Relaxed surfaces of Te5Ge2Al2 (P-3m1)

Miller indices refer to the conventional cell with roughly a = 4.1 Å, c = 17.9 Å. A slab's termination, or an adsorbate's site, needn't be the most stable one. Unless it was free, the lattice is the bulk crystal's, which may come from another functional.

A (0001) slab (2 Al, 2 Ge and 5 Te atoms), relaxed in r2SCAN+D4:
9
Lattice="4.1999 0 0 -2.0999 3.6372 0 0 0 28.4339" pbc="T T F"
Te 2.1 1.212 7.125
Al 0 2.425 8.31
Te 0 2.425 10.846
Ge 2.1 1.212 12.474
Te 0 0 14.217
Ge 0 2.425 15.959
Te 2.1 1.212 17.588
Al 2.1 1.212 20.124
Te 0 2.425 21.309
